Relaxed surfaces of LiAlO2 (I-42d)

Miller indices refer to the conventional cell with roughly a = 4.4 Å, c = 8.2 Å. A slab's termination, or an adsorbate's site, needn't be the most stable one. Unless it was free, the lattice is the bulk crystal's, which may come from another functional.

A (110) slab with H added as an adsorbate (6 Al, 1 H, 6 Li and 12 O atoms, net moment 1 μB), relaxed in RPBE with the first 13 atoms held:
25
Lattice="5.2912 0 0 -1.433 5.0935 0 0 0 22.3504" pbc="T T F"
O -0.557 4.372 5.81
Li 2.537 0.059 5.984
O 2.909 1.975 6.118
Al 4.46 2.755 6.183
O 0.234 1.975 7.347
Li -0.009 0.032 7.406
Al 1.929 2.519 7.518
O 1.992 4.298 7.682
O 2.672 1.751 8.972
Al 1.226 5.05 9.127
Li 4.564 2.515 9.179
O -0.486 4.531 9.278
O 2.16 4.531 10.572
Li 1.931 2.501 10.735
Al -1.42 5.059 10.712
O 0.03 1.756 10.864
O -0.67 4.305 12.168
Al -0.7 2.512 12.335
Li 1.219 5.047 12.301
O 2.891 1.959 12.508
O 0.247 1.963 13.728
Li 5.268 0.064 13.799
Al 1.944 2.375 13.996
O 2.141 4.212 14.074
H 1.674 4.665 14.803

A (110) slab (6 Al, 6 Li and 12 O atoms), relaxed in RPBE with the first 13 atoms held:
24
Lattice="5.2912 0 0 -1.433 5.0935 0 0 0 22.3504" pbc="T T F"
O -0.557 4.372 5.81
Li 2.537 0.059 5.984
O 2.909 1.975 6.118
Al 4.46 2.755 6.183
O 0.234 1.975 7.347
Li -0.009 0.032 7.406
Al 1.929 2.519 7.518
O 1.992 4.298 7.682
O 2.672 1.751 8.972
Al 1.226 5.05 9.127
Li 4.564 2.515 9.179
O -0.486 4.531 9.278
O 2.16 4.531 10.572
Li 1.918 2.515 10.67
Al -1.42 5.048 10.723
O 0.026 1.75 10.875
O -0.658 4.294 12.167
Al 4.573 2.515 12.331
Li 2.634 0.024 12.446
O 2.88 1.968 12.504
O 0.262 1.966 13.729
Al 1.813 2.744 13.669
Li 5.172 0.055 13.864
O 2.081 4.363 14.039

A (101) slab (6 Al, 6 Li and 12 O atoms), relaxed in r2SCAN with the first 8 atoms held:
24
Lattice="4.3985 0 0 -2.1993 4.7065 0 0 0 25.0735" pbc="T T F"
Li 2.199 2.651 10.919
O 0.911 1.218 11.405
Li 0 4.491 11.891
O -1.1 2.969 12.544
Al 0 1.623 12.863
O 3.488 0.19 13.349
Al 2.199 3.463 13.835
O 1.1 2.117 14.155
Li -2.08 4.451 7.206
O 1.006 3.325 7.536
Li 2.038 1.916 8.177
O 1.12 0.309 8.668
Al 0.051 3.658 8.93
O -0.898 2.223 9.418
Al -0.007 0.79 9.957
O 1.093 4.162 10.292
Li 2.197 0.57 14.75
O -1.291 3.882 15.29
Li -0.03 2.465 15.805
O 3.322 0.888 16.426
Al 2.201 4.224 16.795
O 1.317 2.789 17.182
Al 2.022 1.286 17.481
O 1.072 0.032 18.045

A (110) slab (8 Al, 8 Li and 16 O atoms), relaxed in r2SCAN:
32
Lattice="5.195 0 0 -1.4708 4.9824 0 0 0 25.2126" pbc="T T F"
O 2.025 4.333 7.064
Li 1.785 2.541 7.196
O 0.063 1.733 7.34
Al 4.961 0.052 7.409
O -0.683 4.254 8.571
Li 1.089 4.975 8.615
Al -0.72 2.502 8.718
O 2.807 1.954 8.855
O 0.199 1.992 10.145
Li 0.027 0.016 10.324
Al 1.891 2.495 10.265
O 1.917 4.258 10.398
O 2.643 1.769 11.692
Al 2.634 0.008 11.818
Li -0.709 2.501 11.836
O -0.522 4.476 11.969
O 2.076 4.476 13.243
Al 0.037 0.008 13.395
Li 1.888 2.501 13.376
O 0.046 1.769 13.52
O -0.681 4.258 14.814
Li 2.624 0.016 14.889
Al -0.706 2.495 14.947
O 2.797 1.992 15.068
O 0.21 1.954 16.358
Al 1.878 2.502 16.495
O 1.915 4.254 16.641
Li 3.687 4.975 16.597
Al 2.363 0.052 17.803
O 2.66 1.733 17.873
Li 4.383 2.541 18.017
O -0.572 4.333 18.148

A (111) slab (14 Al, 14 Li and 28 O atoms), relaxed in r2SCAN with the first 22 atoms held:
56
Lattice="6.2205 0 0 -3.1102 8.8843 0 0 0 24.0071" pbc="T T F"
Li 0 7.796 10.183
Al 3.11 7.796 10.183
O 0.133 4.374 10.422
O 2.977 4.281 10.672
Li -1.555 5.302 10.911
Al 1.555 5.302 10.911
O 4.532 1.881 11.15
O 1.689 1.788 11.4
Li 0 2.809 11.639
Al 3.11 2.809 11.639
O 3.244 8.272 11.879
O -0.133 8.179 12.128
Al 1.555 0.316 12.368
Li 4.665 0.316 12.368
O 1.422 5.779 12.607
O -1.422 5.686 12.857
Al 0 6.707 13.096
Li 3.11 6.707 13.096
O 3.244 3.286 13.335
O -0.133 3.192 13.585
Li 1.555 4.213 13.824
Al 4.665 4.213 13.824
Li 3.254 7.578 6.355
Li 4.306 4.341 7.068
O 3.315 5.929 7.206
O -1.589 8.313 7.279
O -0.233 5.333 7.78
Li 1.62 6.072 8.046
Al -1.481 6.644 7.988
O 1.269 2.649 8.244
Al 1.51 0.856 8.416
O 4.676 2.935 8.467
Al -0.013 3.796 8.733
Li 2.865 3.382 8.964
O 3.121 0.6 9.083
O -0.126 0.417 9.21
Al 4.605 1.42 9.433
O -1.657 6.926 9.717
O 1.704 6.76 9.9
O 1.446 0.826 14.065
O 4.847 0.606 14.509
Li 3.212 1.584 14.635
Al -0.005 1.697 14.572
O 3.209 7.143 14.774
O 0.181 7.21 14.774
Li -1.457 8.12 15.073
Al 1.71 7.922 15.366
O 4.484 4.804 15.587
O 1.706 4.563 15.729
Al 2.995 5.79 15.909
Li 0.229 5.785 16.09
O 0.173 2.265 16.231
Al 1.724 2.962 16.361
O 3.149 2.128 16.47
Li 4.695 3.048 16.598
O 1.931 6.926 16.837

A (112) slab (10 Al, 10 Li and 20 O atoms), relaxed in r2SCAN with the first 16 atoms held:
40
Lattice="5.195 0 0 0 6.2205 0 0 0 26.5161" pbc="T T F"
O 0.717 1.689 12.012
O 3.315 6.087 12.012
O 3.155 3.244 12.226
O 0.558 4.532 12.226
Li 1.471 0 12.742
Li 4.068 1.555 12.742
Al 1.471 3.11 12.742
Al 4.068 4.665 12.742
O 1.453 2.977 14.504
O 4.05 4.799 14.504
O 1.293 0.133 14.717
O 3.891 1.422 14.717
Al 4.804 0 15.233
Al 2.206 1.555 15.233
Li 4.804 3.11 15.233
Li 2.206 4.665 15.233
Li 0.325 5.802 6.371
O 1.971 6.11 6.948
O 4.392 4.483 7.102
O 1.825 3.242 7.308
Al 2.738 4.747 7.634
Li 2.319 1.467 7.745
Al 0.301 3.551 7.967
O 2.656 4.796 9.449
O 0.007 2.981 9.546
O 2.443 1.421 9.737
O 5.054 0.113 9.791
Li 3.327 3.114 10.218
Al 3.367 6.214 10.233
Al 0.762 1.525 10.256
Li 0.829 4.762 10.346
O 4.587 3.051 16.947
O 4.723 6.069 16.983
O 2.199 1.747 17.086
Li 0.339 1.524 17.442
O 1.758 4.494 17.407
Al 2.997 3.26 17.736
Al 0.025 4.523 17.723
Li 2.968 5.971 17.919
O 3.912 4.315 18.909
